Relaxed structures from a DFT study of F on Se's site beside a vacancy of Se across the layer in free-standing monolayer 2H-WSe2

They can include metastable forms and reference structures, such as a clean host or a free molecule. Learned potentials proposed many of the starting structures, and made any amorphous part.

A slab (FSe70W36, charge +1), relaxed in rev-vdW-DF2:
107
Lattice="19.8263 0 0 -9.9132 17.1701 0 0 0 19" pbc="T T F"
Se 3.181 1.925 7.839
Se 6.571 1.913 7.817
Se 9.914 1.911 7.816
Se 13.256 1.913 7.821
Se 16.645 1.925 7.842
Se -1.607 4.652 7.841
Se 1.606 4.652 7.839
Se 4.935 4.756 7.818
Se 8.254 4.766 7.81
Se 11.573 4.766 7.812
Se 14.892 4.755 7.821
Se -3.291 7.594 7.819
Se 0 7.581 7.826
Se 3.29 7.595 7.817
Se 6.603 7.625 7.809
Se 9.913 7.63 7.808
Se 13.223 7.625 7.811
Se -4.96 10.49 7.815
Se -1.653 10.477 7.817
Se 1.653 10.477 7.817
Se 4.96 10.491 7.814
Se 8.262 10.5 7.811
Se 11.564 10.5 7.811
Se -6.633 13.383 7.819
Se -3.317 13.361 7.817
Se 0 13.354 7.817
Se 3.318 13.361 7.818
Se 6.632 13.384 7.819
Se 9.913 13.379 7.82
Se -4.999 16.239 7.826
Se -1.664 16.223 7.818
Se 1.665 16.224 7.819
Se 4.999 16.24 7.829
Se -8.339 16.313 7.84
Se 8.338 16.312 7.842
W 3.248 0.032 9.513
W 6.586 0.009 9.497
W 9.913 0.003 9.494
W 13.24 0.009 9.5
W 16.579 0.032 9.516
W 0 0.193 9.521
W -1.484 2.763 9.522
W 1.483 2.763 9.52
W 4.911 2.859 9.506
W 8.246 2.86 9.492
W 11.58 2.861 9.494
W 14.915 2.859 9.509
W -3.28 5.684 9.508
W 0 5.657 9.513
W 3.28 5.684 9.505
W 6.599 5.717 9.493
W 9.913 5.721 9.49
W 13.227 5.717 9.496
W -4.949 8.571 9.493
W -1.649 8.559 9.497
W 1.649 8.559 9.496
W 4.949 8.571 9.491
W 8.26 8.585 9.489
W 11.567 8.585 9.49
W -3.308 11.444 9.493
W 0 11.438 9.494
W 3.308 11.444 9.493
W -6.616 11.459 9.492
W 6.616 11.459 9.493
W 9.913 11.457 9.495
W -8.282 14.348 9.507
W -4.976 14.322 9.497
W -1.659 14.311 9.494
W 1.659 14.311 9.495
W 4.976 14.322 9.499
W 8.282 14.347 9.508
F 0 1.908 10.902
Se 3.215 1.932 11.189
Se 6.585 1.913 11.177
Se 9.913 1.912 11.171
Se 13.24 1.913 11.18
Se 16.612 1.932 11.192
Se -1.628 4.679 11.191
Se 1.629 4.679 11.189
Se 4.948 4.764 11.18
Se 8.257 4.768 11.172
Se 11.568 4.768 11.173
Se 14.879 4.764 11.184
Se -3.298 7.608 11.178
Se 0 7.597 11.179
Se 3.298 7.607 11.176
Se 6.606 7.628 11.171
Se 9.913 7.63 11.17
Se 13.22 7.629 11.173
Se -4.961 10.49 11.17
Se -1.654 10.481 11.172
Se 1.654 10.481 11.172
Se 4.961 10.489 11.169
Se 8.261 10.495 11.172
Se 11.565 10.495 11.173
Se -6.625 13.371 11.178
Se -3.314 13.357 11.172
Se 0 13.353 11.172
Se 3.314 13.357 11.173
Se 6.625 13.37 11.179
Se 9.914 13.363 11.183
Se -4.985 16.232 11.179
Se -1.661 16.222 11.173
Se 1.66 16.222 11.174
Se 4.985 16.231 11.182
Se -8.326 16.281 11.19
Se 8.327 16.28 11.192

A slab (FSe160W81, charge +1), relaxed in r2SCAN+rVV10:
242
Lattice="29.6926 0 0 -14.8463 25.7145 0 0 0 19" pbc="T T F"
Se 6.545 1.911 7.838
Se 9.872 1.908 7.828
Se 13.189 1.906 7.822
Se 16.503 1.906 7.821
Se 19.82 1.908 7.827
Se 23.148 1.911 7.838
Se 4.917 4.744 7.84
Se 24.776 4.743 7.84
Se 8.227 4.756 7.829
Se 11.536 4.76 7.821
Se 14.846 4.761 7.819
Se 18.156 4.76 7.82
Se 21.466 4.756 7.827
Se -3.277 7.57 7.838
Se 0 7.558 7.847
Se 3.278 7.57 7.839
Se 6.583 7.603 7.829
Se 9.888 7.613 7.821
Se 13.193 7.617 7.817
Se 16.499 7.617 7.816
Se 19.805 7.613 7.82
Se 23.11 7.603 7.827
Se -1.645 10.443 7.833
Se 1.645 10.443 7.833
Se -4.939 10.453 7.827
Se 4.939 10.452 7.828
Se 8.241 10.467 7.821
Se 11.543 10.474 7.817
Se 14.846 10.476 7.815
Se 18.149 10.474 7.816
Se 21.452 10.468 7.82
Se -6.596 13.326 7.821
Se -3.297 13.318 7.824
Se 0 13.315 7.826
Se 3.297 13.318 7.825
Se 6.596 13.325 7.822
Se 9.896 13.333 7.818
Se 13.196 13.337 7.816
Se 16.496 13.337 7.815
Se 19.796 13.333 7.817
Se -8.253 16.196 7.82
Se -4.952 16.188 7.822
Se -1.651 16.184 7.823
Se 1.651 16.183 7.823
Se 4.952 16.188 7.822
Se 8.253 16.196 7.821
Se 11.55 16.2 7.819
Se 14.846 16.201 7.818
Se 18.142 16.2 7.819
Se -3.305 19.05 7.822
Se 0 19.047 7.822
Se 3.305 19.05 7.822
Se -9.913 19.068 7.826
Se -6.61 19.057 7.823
Se 6.61 19.056 7.823
Se 9.913 19.067 7.825
Se 13.202 19.069 7.826
Se 16.491 19.069 7.826
Se -11.579 21.948 7.837
Se -8.274 21.925 7.832
Se -4.964 21.914 7.826
Se -1.655 21.909 7.822
Se 1.655 21.909 7.822
Se 4.964 21.914 7.825
Se 8.274 21.925 7.831
Se 11.579 21.948 7.836
Se 14.846 21.941 7.838
Se -9.95 24.793 7.846
Se -6.629 24.775 7.833
Se -3.313 24.768 7.825
Se 0 24.766 7.822
Se 3.313 24.768 7.824
Se 6.629 24.775 7.832
Se 9.95 24.793 7.846
Se 3.168 1.922 7.862
Se 26.525 1.922 7.862
Se -1.599 4.639 7.862
Se 1.599 4.639 7.862
Se -13.278 24.867 7.861
Se 13.278 24.867 7.861
W 3.236 0.036 9.522
W 6.563 0.012 9.502
W 9.879 0.005 9.491
W 13.191 0.002 9.486
W 16.502 0.002 9.485
W 19.814 0.005 9.49
W 23.13 0.012 9.501
W 26.457 0.036 9.522
W 0 0.198 9.529
W -1.478 2.758 9.529
W 1.478 2.758 9.529
W 4.892 2.854 9.514
W 8.217 2.856 9.495
W 11.534 2.857 9.487
W 14.846 2.857 9.484
W 18.158 2.857 9.486
W 21.476 2.856 9.494
W 24.801 2.854 9.513
W 0 5.641 9.523
W -3.269 5.666 9.514
W 3.269 5.666 9.514
W 6.579 5.703 9.498
W 9.886 5.71 9.488
W 13.193 5.712 9.483
W 16.5 5.712 9.482
W 19.807 5.71 9.486
W 23.114 5.703 9.497
W -4.932 8.545 9.494
W -1.643 8.534 9.502
W 1.643 8.534 9.503
W 4.932 8.545 9.495
W 8.238 8.563 9.488
W 11.542 8.568 9.482
W 14.846 8.57 9.48
W 18.15 8.568 9.481
W 21.454 8.563 9.486
W -6.592 11.417 9.486
W -3.294 11.41 9.491
W 0 11.407 9.494
W 3.294 11.41 9.492
W 6.592 11.417 9.487
W 9.894 11.426 9.482
W 13.196 11.429 9.48
W 16.497 11.429 9.479
W 19.798 11.426 9.481
W -8.248 14.285 9.483
W -4.948 14.279 9.485
W -1.649 14.275 9.487
W 1.649 14.275 9.488
W 4.948 14.279 9.486
W 8.248 14.285 9.483
W 11.548 14.29 9.481
W 14.846 14.291 9.48
W 18.145 14.29 9.481
W -6.604 17.147 9.485
W -3.302 17.141 9.485
W 0 17.139 9.485
W 3.302 17.141 9.485
W 6.604 17.147 9.485
W -9.904 17.154 9.485
W 9.904 17.154 9.485
W 13.199 17.155 9.485
W 16.493 17.155 9.485
W -11.562 20.027 9.493
W -8.262 20.013 9.49
W -4.958 20.005 9.487
W -1.653 20.002 9.485
W 1.653 20.002 9.485
W 4.958 20.005 9.486
W 8.262 20.013 9.489
W 11.562 20.027 9.492
W 14.846 20.022 9.495
W -13.223 22.907 9.512
W -9.926 22.881 9.501
W -6.617 22.868 9.493
W -3.308 22.862 9.487
W 0 22.86 9.485
W 3.309 22.862 9.487
W 6.617 22.868 9.492
W 9.926 22.881 9.501
W 13.223 22.907 9.512
F 0 1.904 10.898
Se 13.192 1.907 11.149
Se 16.501 1.907 11.148
Se 14.847 4.762 11.147
Se 18.151 4.762 11.149
Se 13.195 7.619 11.146
Se 16.497 7.619 11.145
Se 19.799 7.616 11.149
Se 8.246 10.471 11.15
Se 11.546 10.475 11.146
Se 14.846 10.476 11.144
Se 18.147 10.475 11.145
Se 21.447 10.471 11.149
Se -6.599 13.328 11.148
Se 6.599 13.328 11.149
Se 9.898 13.333 11.146
Se 13.197 13.335 11.144
Se 16.496 13.335 11.144
Se 19.794 13.333 11.145
Se -8.253 16.193 11.147
Se -4.953 16.189 11.148
Se -1.651 16.186 11.149
Se 1.651 16.186 11.149
Se 4.952 16.189 11.149
Se 8.253 16.194 11.148
Se 11.55 16.195 11.148
Se 14.846 16.196 11.148
Se 18.142 16.195 11.148
Se -3.304 19.049 11.149
Se 0 19.048 11.148
Se 3.304 19.049 11.149
Se -1.653 21.908 11.149
Se 1.653 21.908 11.149
Se 0 24.766 11.149
Se 3.202 1.927 11.185
Se 6.564 1.91 11.168
Se 9.881 1.908 11.154
Se 19.812 1.908 11.153
Se 23.128 1.91 11.167
Se 26.491 1.928 11.185
Se -1.621 4.666 11.185
Se 1.621 4.665 11.185
Se 4.933 4.752 11.173
Se 8.237 4.759 11.158
Se 11.542 4.762 11.15
Se 21.455 4.759 11.157
Se 24.759 4.753 11.173
Se -3.288 7.586 11.167
Se 0 7.578 11.172
Se 3.287 7.586 11.168
Se 6.591 7.611 11.158
Se 9.893 7.616 11.151
Se 23.102 7.611 11.157
Se -4.944 10.46 11.153
Se -1.648 10.455 11.159
Se 1.648 10.455 11.159
Se 4.944 10.46 11.154
Se -3.299 13.323 11.151
Se 0 13.322 11.153
Se 3.299 13.323 11.152
Se -9.91 19.059 11.152
Se -6.608 19.053 11.15
Se 6.608 19.053 11.15
Se 9.91 19.06 11.152
Se 13.2 19.058 11.155
Se 16.492 19.058 11.156
Se -11.57 21.931 11.166
Se -8.266 21.917 11.157
Se -4.959 21.91 11.152
Se 4.959 21.911 11.152
Se 8.266 21.917 11.157
Se 11.57 21.931 11.165
Se 14.846 21.922 11.171
Se -13.266 24.834 11.184
Se -9.933 24.781 11.171
Se -6.618 24.771 11.158
Se -3.308 24.767 11.152
Se 3.308 24.767 11.151
Se 6.618 24.771 11.157
Se 9.933 24.782 11.17
Se 13.266 24.834 11.184

A slab (FSe70W36, net moment 1 μB), relaxed in rev-vdW-DF2:
107
Lattice="19.8263 0 0 -9.9132 17.1701 0 0 0 19" pbc="T T F"
Se 3.204 1.899 7.808
Se 6.575 1.909 7.809
Se 9.915 1.91 7.807
Se 13.255 1.917 7.814
Se 16.634 1.941 7.836
Se 1.598 4.622 7.845
Se -1.624 4.654 7.839
Se 4.927 4.75 7.81
Se 8.252 4.765 7.8
Se 11.572 4.768 7.805
Se 14.888 4.759 7.821
Se -3.292 7.593 7.815
Se -0.003 7.576 7.818
Se 3.284 7.588 7.803
Se 6.599 7.624 7.797
Se 9.912 7.632 7.797
Se 13.223 7.627 7.804
Se -4.957 10.49 7.806
Se -1.651 10.473 7.807
Se 1.652 10.475 7.803
Se 4.958 10.49 7.799
Se 8.262 10.504 7.795
Se 11.565 10.503 7.797
Se -6.626 13.384 7.806
Se -3.31 13.356 7.807
Se 0.003 13.352 7.804
Se 3.317 13.362 7.801
Se 6.634 13.393 7.798
Se 9.915 13.39 7.805
Se -4.978 16.229 7.811
Se -1.657 16.221 7.807
Se 1.668 16.225 7.806
Se 5 16.246 7.814
Se -8.304 16.312 7.806
Se 8.359 16.339 7.84
W 3.279 0.016 9.502
W 6.595 0.003 9.488
W 9.917 0.001 9.484
W 13.24 0.008 9.488
W 16.568 0.048 9.502
W 0.085 0.221 9.492
W 1.509 2.675 9.497
W -1.536 2.791 9.545
W 4.912 2.85 9.495
W 8.247 2.859 9.482
W 11.578 2.861 9.485
W 14.908 2.863 9.509
W -0.017 5.657 9.506
W 3.276 5.682 9.495
W 6.596 5.715 9.481
W 9.91 5.722 9.479
W 13.222 5.721 9.49
W 16.54 5.689 9.51
W -4.95 8.575 9.485
W -1.648 8.56 9.491
W 1.648 8.559 9.484
W 4.943 8.571 9.476
W 8.256 8.588 9.474
W 11.565 8.59 9.478
W -3.303 11.442 9.483
W 0.002 11.437 9.482
W 3.307 11.445 9.476
W -6.614 11.461 9.479
W 6.614 11.466 9.473
W 9.914 11.463 9.477
W -4.966 14.319 9.487
W -1.653 14.308 9.484
W 1.661 14.311 9.481
W 4.976 14.325 9.48
W -8.274 14.355 9.491
W 8.282 14.355 9.489
F -0.023 1.92 10.891
Se 4.961 10.491 11.15
Se 3.231 1.915 11.186
Se 6.588 1.911 11.166
Se 9.912 1.911 11.16
Se 13.233 1.911 11.172
Se 16.58 1.922 11.204
Se -1.636 4.708 11.205
Se 1.623 4.655 11.158
Se 4.942 4.76 11.165
Se 8.253 4.768 11.16
Se 11.562 4.77 11.164
Se 14.871 4.768 11.182
Se -3.3 7.615 11.173
Se 0.004 7.594 11.169
Se 3.294 7.603 11.164
Se 6.602 7.63 11.154
Se 9.908 7.635 11.155
Se 13.216 7.635 11.164
Se -4.961 10.494 11.159
Se -1.65 10.481 11.163
Se 1.657 10.48 11.157
Se 8.26 10.502 11.152
Se 11.562 10.502 11.157
Se -6.624 13.373 11.163
Se -3.308 13.354 11.162
Se 0.005 13.351 11.159
Se 3.318 13.357 11.156
Se 6.628 13.379 11.159
Se 9.912 13.374 11.16
Se -4.967 16.222 11.175
Se -1.653 16.218 11.163
Se 1.664 16.219 11.162
Se 4.99 16.231 11.165
Se -8.308 16.278 11.182
Se 8.344 16.298 11.153

A slab (FSe160W81, net moment 1 μB), relaxed in r2SCAN+rVV10:
242
Lattice="29.6926 0 0 -14.8463 25.7145 0 0 0 19" pbc="T T F"
Se 3.188 1.895 7.83
Se 6.55 1.905 7.827
Se 9.876 1.904 7.815
Se 13.191 1.905 7.809
Se 16.504 1.906 7.811
Se 19.819 1.909 7.819
Se 23.145 1.916 7.836
Se 4.91 4.735 7.827
Se 24.77 4.747 7.843
Se 8.225 4.751 7.813
Se 11.536 4.758 7.807
Se 14.846 4.76 7.807
Se 18.155 4.76 7.812
Se 21.464 4.758 7.824
Se -3.283 7.568 7.834
Se -0.005 7.552 7.835
Se 3.27 7.56 7.819
Se 6.578 7.598 7.81
Se 9.886 7.61 7.804
Se 13.192 7.616 7.803
Se 16.498 7.617 7.806
Se 19.803 7.614 7.813
Se 23.107 7.604 7.823
Se -1.648 10.441 7.819
Se 1.642 10.441 7.814
Se 4.936 10.449 7.807
Se -4.941 10.453 7.817
Se 8.239 10.466 7.801
Se 11.542 10.474 7.8
Se 14.845 10.476 7.801
Se 18.148 10.475 7.806
Se 21.451 10.468 7.811
Se -6.596 13.326 7.809
Se -3.297 13.317 7.81
Se -0.001 13.314 7.808
Se 3.296 13.317 7.803
Se 6.595 13.325 7.8
Se 9.896 13.334 7.799
Se 13.196 13.339 7.799
Se 16.496 13.339 7.802
Se 19.796 13.335 7.805
Se -8.251 16.196 7.807
Se -4.95 16.187 7.807
Se -1.649 16.183 7.805
Se 1.651 16.183 7.803
Se 4.952 16.189 7.801
Se 8.254 16.198 7.8
Se 11.551 16.204 7.801
Se 14.847 16.206 7.803
Se 18.143 16.202 7.806
Se -3.302 19.048 7.807
Se 0.002 19.047 7.804
Se -9.908 19.068 7.813
Se -6.605 19.055 7.81
Se 3.306 19.05 7.803
Se 6.611 19.059 7.804
Se 9.914 19.073 7.807
Se 13.204 19.076 7.81
Se 16.494 19.074 7.812
Se -11.572 21.949 7.826
Se -8.265 21.92 7.821
Se -4.958 21.911 7.813
Se -1.651 21.907 7.808
Se 1.657 21.909 7.807
Se 4.965 21.916 7.809
Se 8.274 21.93 7.815
Se 11.582 21.961 7.819
Se 14.849 21.953 7.826
Se -9.93 24.781 7.833
Se -6.62 24.77 7.821
Se -3.308 24.765 7.812
Se 0.002 24.765 7.809
Se 3.314 24.769 7.812
Se 6.629 24.778 7.821
Se 9.951 24.8 7.836
Se -13.245 24.866 7.83
Se 26.51 1.937 7.86
Se -1.62 4.641 7.861
Se 1.59 4.607 7.864
Se 13.298 24.893 7.863
W 3.267 0.02 9.512
W 6.574 0.005 9.492
W 9.886 0.001 9.479
W 13.194 0 9.473
W 16.502 0.001 9.473
W 19.812 0.004 9.48
W 23.127 0.012 9.494
W 26.445 0.049 9.513
W 0.081 0.224 9.504
W 1.503 2.673 9.507
W 4.894 2.844 9.5
W 8.221 2.852 9.481
W 11.536 2.855 9.474
W 14.846 2.856 9.472
W 18.155 2.857 9.477
W 21.469 2.857 9.489
W 24.79 2.858 9.518
W -0.016 5.643 9.512
W -3.277 5.673 9.517
W 3.265 5.661 9.499
W 6.576 5.697 9.48
W 9.883 5.708 9.472
W 13.191 5.712 9.469
W 16.497 5.713 9.472
W 19.803 5.711 9.481
W 23.107 5.707 9.496
W -4.936 8.55 9.488
W -1.644 8.537 9.492
W 1.64 8.533 9.484
W 4.925 8.541 9.474
W 8.235 8.561 9.468
W 11.539 8.568 9.466
W 14.844 8.571 9.467
W 18.148 8.57 9.472
W 21.451 8.566 9.48
W -6.593 11.42 9.475
W -3.294 11.411 9.478
W -0.001 11.407 9.476
W 3.292 11.409 9.47
W 6.59 11.416 9.465
W 9.891 11.426 9.463
W 13.193 11.431 9.463
W 16.495 11.431 9.466
W 19.797 11.428 9.471
W -8.247 14.287 9.47
W -4.946 14.28 9.471
W -1.648 14.275 9.47
W 1.65 14.275 9.467
W 4.947 14.279 9.464
W 8.247 14.287 9.462
W 11.546 14.293 9.462
W 14.845 14.294 9.465
W 18.145 14.292 9.468
W -6.6 17.145 9.471
W -3.299 17.14 9.47
W 0.002 17.138 9.467
W 3.303 17.141 9.465
W 6.603 17.148 9.464
W -9.902 17.154 9.472
W 9.904 17.157 9.465
W 13.199 17.16 9.467
W 16.494 17.159 9.47
W -11.557 20.027 9.48
W -8.255 20.01 9.478
W -4.952 20.002 9.474
W -1.649 20 9.47
W 1.654 20 9.468
W 4.958 20.005 9.468
W 8.261 20.016 9.471
W 11.562 20.036 9.474
W 14.849 20.029 9.479
W -13.214 22.913 9.499
W -9.914 22.876 9.491
W -6.608 22.863 9.482
W -3.303 22.859 9.474
W 0.003 22.858 9.471
W 3.309 22.861 9.472
W 6.616 22.869 9.477
W 9.925 22.885 9.485
W 13.225 22.914 9.499
W -1.536 2.787 9.557
F -0.021 1.918 10.884
Se 9.884 1.906 11.141
Se 13.192 1.906 11.136
Se 16.499 1.906 11.138
Se 19.806 1.906 11.145
Se 8.234 4.758 11.142
Se 11.539 4.762 11.135
Se 14.843 4.762 11.135
Se 18.147 4.762 11.141
Se 3.282 7.58 11.149
Se 6.585 7.608 11.137
Se 9.889 7.616 11.132
Se 13.191 7.62 11.131
Se 16.493 7.62 11.134
Se 19.796 7.619 11.141
Se -4.944 10.466 11.143
Se -1.646 10.457 11.144
Se 1.648 10.453 11.138
Se 4.941 10.456 11.131
Se 8.241 10.47 11.128
Se 11.542 10.477 11.127
Se 14.843 10.479 11.129
Se 18.144 10.479 11.133
Se 21.446 10.476 11.139
Se -6.597 13.33 11.135
Se -3.296 13.325 11.136
Se 0.002 13.321 11.134
Se 3.3 13.321 11.13
Se 6.597 13.327 11.126
Se 9.896 13.335 11.126
Se 13.194 13.338 11.127
Se 16.493 13.339 11.13
Se 19.793 13.337 11.133
Se -8.251 16.194 11.134
Se -4.949 16.188 11.134
Se -1.647 16.185 11.132
Se 1.653 16.184 11.129
Se 4.953 16.188 11.127
Se 8.253 16.195 11.126
Se 11.549 16.199 11.128
Se 14.845 16.2 11.131
Se 18.142 16.198 11.133
Se -6.602 19.05 11.138
Se -3.298 19.046 11.134
Se 0.004 19.045 11.131
Se 3.306 19.047 11.13
Se -9.906 19.059 11.139
Se 6.609 19.053 11.131
Se 9.911 19.064 11.132
Se 13.2 19.065 11.136
Se 16.493 19.063 11.141
Se -8.257 21.911 11.147
Se -4.952 21.906 11.14
Se -1.648 21.904 11.135
Se 1.656 21.905 11.133
Se 4.96 21.908 11.135
Se 8.267 21.918 11.14
Se 11.572 21.94 11.15
Se -6.608 24.766 11.148
Se -3.303 24.763 11.139
Se 0.002 24.763 11.136
Se 3.308 24.764 11.138
Se 6.616 24.768 11.146
Se 3.219 1.914 11.18
Se 6.568 1.908 11.153
Se 23.118 1.908 11.163
Se 26.454 1.918 11.201
Se 1.615 4.646 11.153
Se -1.63 4.7 11.2
Se 4.928 4.748 11.154
Se 21.449 4.76 11.153
Se 24.751 4.758 11.175
Se -3.29 7.596 11.162
Se 0.002 7.577 11.157
Se 23.098 7.617 11.153
Se -11.565 21.93 11.152
Se 14.847 21.931 11.154
Se -13.247 24.83 11.178
Se -9.913 24.771 11.166
Se 9.934 24.781 11.158
Se 13.279 24.851 11.152

A slab (FSe70W36, charge -1), relaxed in r2SCAN+rVV10:
107
Lattice="19.7951 0 0 -9.8975 17.143 0 0 0 19" pbc="T T F"
Se 3.137 1.88 7.831
Se 6.547 1.898 7.805
Se 9.898 1.907 7.805
Se 13.249 1.916 7.809
Se 1.55 4.644 7.821
Se -1.617 4.712 7.799
Se 4.887 4.726 7.812
Se 8.224 4.751 7.8
Se 11.551 4.758 7.804
Se 14.867 4.757 7.821
Se -3.289 7.599 7.818
Se -0.006 7.598 7.817
Se 3.269 7.581 7.806
Se 6.577 7.605 7.8
Se 9.89 7.615 7.802
Se 13.2 7.617 7.806
Se -4.947 10.476 7.812
Se -1.646 10.471 7.812
Se 1.654 10.474 7.807
Se 4.952 10.477 7.805
Se 8.246 10.482 7.805
Se 11.546 10.481 7.806
Se -3.302 13.338 7.811
Se 0.01 13.339 7.807
Se -6.61 13.352 7.819
Se 3.326 13.351 7.806
Se 6.636 13.374 7.81
Se 9.903 13.354 7.822
Se -8.276 16.24 7.797
Se -4.97 16.195 7.815
Se -1.65 16.195 7.806
Se 1.678 16.204 7.805
Se 5.018 16.23 7.817
Se 16.662 1.97 7.869
Se 8.392 16.307 7.875
W 1.361 2.713 9.442
W 9.908 0.002 9.464
W 13.235 0.014 9.47
W 16.57 0.046 9.487
W 0.172 0.146 9.528
W 4.881 2.826 9.477
W 8.222 2.846 9.461
W -1.444 2.924 9.523
W 11.565 2.853 9.465
W 14.891 2.869 9.491
W -3.279 5.697 9.492
W -0.046 5.697 9.495
W 3.239 5.673 9.477
W 6.565 5.696 9.461
W 9.885 5.705 9.461
W 13.2 5.714 9.472
W -4.945 8.566 9.473
W -1.645 8.566 9.479
W 1.643 8.563 9.472
W 4.928 8.556 9.462
W 8.234 8.565 9.461
W 11.544 8.57 9.467
W -6.601 11.433 9.473
W -3.295 11.43 9.473
W 0.006 11.431 9.47
W 3.307 11.437 9.465
W 6.604 11.447 9.465
W 9.899 11.431 9.473
W -8.253 14.311 9.493
W -4.95 14.293 9.479
W -1.644 14.289 9.469
W 1.668 14.296 9.465
W 4.98 14.311 9.47
W 8.282 14.32 9.492
W -6.639 17.101 9.495
W -3.31 17.141 9.471
F -0.041 1.89 10.871
Se 3.169 1.907 11.117
Se 6.559 1.902 11.131
Se 9.895 1.909 11.121
Se 13.225 1.912 11.137
Se 16.599 1.945 11.14
Se 1.59 4.656 11.125
Se 4.903 4.736 11.122
Se 8.224 4.752 11.12
Se 11.541 4.758 11.126
Se 14.848 4.764 11.145
Se -3.298 7.616 11.142
Se 0.001 7.615 11.15
Se 3.279 7.589 11.131
Se 6.578 7.604 11.121
Se 9.885 7.612 11.123
Se 13.193 7.619 11.134
Se -4.948 10.476 11.133
Se -1.643 10.479 11.136
Se 1.659 10.479 11.13
Se 4.952 10.473 11.121
Se 8.241 10.473 11.127
Se 11.545 10.473 11.134
Se -6.6 13.335 11.142
Se -3.293 13.337 11.136
Se 0.014 13.342 11.129
Se 3.321 13.348 11.126
Se 9.901 13.334 11.146
Se 6.62 13.356 11.138
Se -1.643 16.197 11.129
Se 1.673 16.203 11.126
Se 5.002 16.221 11.133
Se 8.339 16.265 11.138
Se -1.646 4.751 11.198
Se -8.251 16.194 11.203
Se -4.95 16.193 11.15

A slab (FSe70W36, charge -1), relaxed in rev-vdW-DF2:
107
Lattice="19.8263 0 0 -9.9132 17.1701 0 0 0 19" pbc="T T F"
Se 3.227 1.879 7.79
Se 6.579 1.904 7.806
Se 9.917 1.909 7.805
Se 13.256 1.915 7.814
Se 16.632 1.951 7.838
Se -1.634 4.655 7.837
Se 4.915 4.745 7.812
Se 8.246 4.764 7.797
Se 11.567 4.768 7.802
Se 14.881 4.763 7.819
Se -3.291 7.594 7.814
Se -0.005 7.574 7.816
Se 3.277 7.587 7.797
Se 6.593 7.624 7.796
Se 9.908 7.634 7.796
Se 13.22 7.63 7.802
Se -4.955 10.49 7.805
Se -1.648 10.47 7.806
Se 1.652 10.475 7.802
Se 4.957 10.493 7.799
Se 8.259 10.51 7.796
Se 11.563 10.509 7.797
Se 0.009 13.35 7.803
Se -6.62 13.382 7.806
Se -3.302 13.35 7.805
Se 3.321 13.364 7.802
Se 6.634 13.401 7.796
Se 9.914 13.402 7.811
Se -4.956 16.216 7.803
Se -1.647 16.216 7.805
Se 1.674 16.225 7.806
Se -8.273 16.296 7.789
Se 5.004 16.25 7.816
Se 1.576 4.596 7.865
Se 8.375 16.368 7.866
W 9.923 -0.001 9.482
W 13.243 0.006 9.491
W 16.547 0.07 9.51
W 0.186 0.238 9.492
W 1.535 2.582 9.491
W 4.914 2.837 9.493
W 8.247 2.857 9.478
W 11.577 2.861 9.482
W 14.901 2.872 9.509
W -0.048 5.668 9.51
W 3.265 5.686 9.49
W 6.59 5.712 9.476
W 9.905 5.722 9.475
W 13.215 5.725 9.486
W 16.529 5.692 9.51
W -4.951 8.575 9.483
W -1.645 8.561 9.491
W 1.645 8.558 9.482
W 4.934 8.571 9.473
W 8.251 8.591 9.471
W 11.563 8.593 9.475
W -3.299 11.439 9.482
W 0.003 11.436 9.481
W 3.306 11.446 9.475
W -6.612 11.461 9.478
W 6.61 11.473 9.473
W 9.914 11.468 9.476
W -4.954 14.312 9.485
W -1.646 14.305 9.482
W 1.663 14.311 9.48
W 4.977 14.328 9.482
W -8.261 14.357 9.493
W 8.274 14.361 9.49
W -6.602 17.165 9.498
W -3.306 17.166 9.485
W -1.553 2.807 9.561
F -0.089 1.959 10.909
Se 1.614 4.619 11.128
Se 6.596 7.628 11.148
Se 9.904 7.636 11.149
Se 4.96 10.491 11.147
Se 8.257 10.505 11.148
Se 8.373 16.324 11.128
Se 3.253 1.888 11.201
Se 6.591 1.906 11.162
Se 9.912 1.91 11.156
Se 13.23 1.914 11.171
Se 16.561 1.933 11.21
Se -1.654 4.725 11.211
Se 4.93 4.756 11.156
Se 8.247 4.768 11.154
Se 11.557 4.771 11.159
Se 14.859 4.776 11.183
Se -3.303 7.618 11.171
Se 0.003 7.596 11.174
Se 3.287 7.6 11.164
Se 13.212 7.638 11.159
Se -4.959 10.492 11.156
Se -1.647 10.48 11.163
Se 1.658 10.479 11.155
Se 11.56 10.505 11.155
Se -3.299 13.349 11.161
Se 0.01 13.349 11.158
Se -6.616 13.37 11.162
Se 3.319 13.357 11.155
Se 6.627 13.385 11.163
Se 9.912 13.384 11.156
Se -4.946 16.21 11.176
Se -1.644 16.215 11.161
Se 1.667 16.219 11.162
Se 4.99 16.232 11.173
Se -8.269 16.268 11.202
